Relaxed crystal structures

Tl2TeCl4 (P4/mmm), relaxed in r2SCAN+rVV10:
{"group": "P4/mmm", "cell": {"a": 7.248, "c": 4.203}, "sites": [["Tl", "2e", 0, 0.5, 0.5], ["Te", "1a", 0, 0, 0], ["Cl", "4j", 0.2546, 0.2546, 0]]}
